Relaxed crystal structures

In4Se3S2 (C2/m), relaxed in r2SCAN+rVV10:
{"group": "C2/m", "cell": {"a": 20.171, "b": 3.956, "c": 13.883, "beta": 112.44}, "sites": [["In", "4i", 0.1628, 0, 0.4886], ["In", "4i", 0.544, 0, 0.6701], ["In", "4i", 0.0499, 0, 0.9238], ["In", "4i", 0.2844, 0, 0.8033], ["Se", "4i", 0.7469, 0, 0.6173], ["Se", "4i", 0.4118, 0, 0.6406], ["Se", "4i", 0.912, 0, 0.8763], ["S", "4i", 0.0968, 0, 0.624], ["S", "4i", 0.6048, 0, 0.8687]]}
